Relaxed structures: Cd0.0625Mg0.9375Se/In0.5625Al0.4375As0.9375P0.0625 on Cd0.0625Mg0.9375Se(110)

Each layer is strained to the substrate's lattice, and an alloy is one quasirandom cell.

Bulk In0.5625Al0.4375As0.9375P0.0625, strained in its (110) plane (7 Al, 15 As, 9 In and 1 P atoms), relaxed in r2SCAN+rVV10:
32
Lattice="8.4075 0 0 0 11.89 0 0 0 8.2637" pbc="T T T"
As 2.093 4.482 1.027
In 8.368 6.025 1.026
As 6.33 10.193 1.019
As 6.315 4.364 1.135
In 4.241 5.987 1.072
As 2.089 10.307 1.126
In 4.246 11.815 1.063
In 8.374 11.826 1.07
As 4.202 7.642 3.116
Al 2.082 8.943 3.148
Al 6.322 8.937 3.144
As 4.313 1.492 3.209
As 8.297 1.468 3.202
In 2.08 2.952 3.152
Al 6.329 2.952 3.151
As 8.404 7.551 3.21
As 6.417 4.503 5.063
In 4.236 5.983 5.133
As 2.098 10.51 5.056
Al 4.238 11.832 5.138
Al 8.378 11.831 5.131
As 1.987 4.622 5.174
Al 8.368 6.038 5.178
As 6.315 10.397 5.167
As 0.001 1.351 7.134
As 4.204 1.377 7.128
P 8.291 7.444 7.121
In 2.086 2.94 7.179
In 6.321 2.937 7.182
As 4.313 7.532 7.222
In 2.041 8.899 7.168
Al 6.366 8.89 7.174

A superlattice of the two layers (14 Al, 30 As, 2 Cd, 18 In, 30 Mg, 2 P and 32 Se atoms), relaxed in r2SCAN:
128
Lattice="8.4075 0 0 0 11.89 0 0 0 33.3258" pbc="T T T"
Mg 8.384 5.978 0.943
Se 6.289 10.213 0.968
Mg 4.222 11.789 1.04
Cd 8.404 11.858 1.024
Se 6.318 4.409 1.067
Se 2.083 4.452 1.091
Mg 4.218 5.918 1.078
Se 2.137 10.285 1.12
Se 4.211 1.394 3.137
Se 8.406 7.33 3.139
Mg 6.309 8.793 3.131
Se 8.407 1.45 3.223
Mg 2.113 2.891 3.151
Mg 6.3 2.891 3.154
Se 4.206 7.336 3.213
Mg 2.101 8.791 3.196
Se 2.107 4.379 5.24
Se 6.301 4.379 5.243
Mg -0.001 5.848 5.234
Se 6.304 10.317 5.205
Mg 4.205 11.807 5.24
Mg 4.205 5.848 5.278
Se 2.104 10.324 5.253
Mg 8.406 11.792 5.251
Se 4.205 1.405 7.335
Se 8.406 1.451 7.29
Mg 2.112 2.897 7.331
Mg 6.295 2.901 7.338
Se 4.205 7.346 7.349
Se 8.406 7.347 7.325
Mg 2.104 8.82 7.332
Mg 6.304 8.824 7.304
Se 2.102 4.385 9.42
Se 6.306 4.381 9.435
Mg 4.205 5.862 9.437
Mg 8.406 5.866 9.428
Se 2.158 10.274 9.437
Se 6.249 10.27 9.419
Mg 4.205 11.814 9.431
Cd 8.406 11.806 9.445
Se 4.205 1.403 11.531
Mg 2.114 2.894 11.506
Mg 6.294 2.898 11.531
Se 4.205 7.336 11.535
Se 8.406 7.341 11.536
Mg 2.105 8.812 11.536
Mg 6.302 8.815 11.528
Se 0 1.452 11.602
Se 2.103 4.373 13.588
Se 6.304 4.37 13.627
Mg 4.204 5.833 13.606
Mg 8.406 5.837 13.622
Se 2.101 10.319 13.608
Se 6.306 10.323 13.603
Mg 0 11.786 13.635
Mg 4.203 11.792 13.619
Se 4.207 1.406 15.714
Se 8.403 1.421 15.707
Mg 2.105 2.907 15.692
Mg 6.302 2.92 15.747
Se 4.211 7.374 15.653
Se 8.4 7.367 15.699
Mg 2.103 8.857 15.72
Mg 6.304 8.862 15.713
As 2.103 4.468 17.738
As 2.098 10.341 17.837
As 6.304 4.387 17.88
As 6.31 10.299 17.863
In 4.219 5.966 17.953
In 8.394 5.958 18.01
In 8.39 11.847 17.961
In 4.222 11.851 18.002
In 2.079 3.067 19.942
Al 6.326 3.071 19.944
As 4.202 7.744 19.887
Al 2.085 9.069 19.917
As 8.3 1.578 20.015
As 0 7.664 20.035
Al 6.321 9.057 19.965
As 4.307 1.614 20.054
Al 8.378 0.037 21.94
As 6.422 4.606 21.871
In 4.236 6.084 21.923
As 2.099 10.6 21.858
Al 4.236 0.038 21.962
As 1.984 4.725 21.979
Al 8.369 6.15 22.004
As 6.313 10.49 22.002
As 0.002 1.45 23.94
As 4.202 1.476 23.945
P 8.291 7.544 23.946
In 2.086 3.041 23.987
In 6.321 3.035 23.986
As 4.313 7.623 24.025
In 2.045 8.995 23.975
Al 6.365 8.985 24.001
In 4.245 0.021 26.142
In 8.375 0.032 26.139
As 2.093 4.574 26.11
In 4.238 6.084 26.149
In 8.369 6.116 26.108
As 6.329 10.29 26.105
As 6.314 4.46 26.204
As 2.09 10.403 26.198
Al 6.327 3.049 28.218
In 2.079 3.051 28.243
As 4.202 7.731 28.204
Al 2.085 9.04 28.221
Al 6.32 9.032 28.225
As 4.313 1.587 28.287
As 8.295 1.559 28.274
As 8.405 7.645 28.284
As 6.414 4.616 30.123
As 2.101 10.607 30.136
Al 8.373 0.033 30.207
Al 4.237 0.057 30.229
As 6.306 10.49 30.247
As 1.99 4.733 30.272
In 4.239 6.107 30.257
Al 8.364 6.159 30.271
In 6.301 2.942 32.139
As 0.002 1.42 32.215
In 2.103 2.956 32.182
P 8.284 7.507 32.23
In 2.062 8.886 32.15
Al 6.35 8.918 32.193
As 4.2 1.406 32.271
As 4.321 7.556 32.415
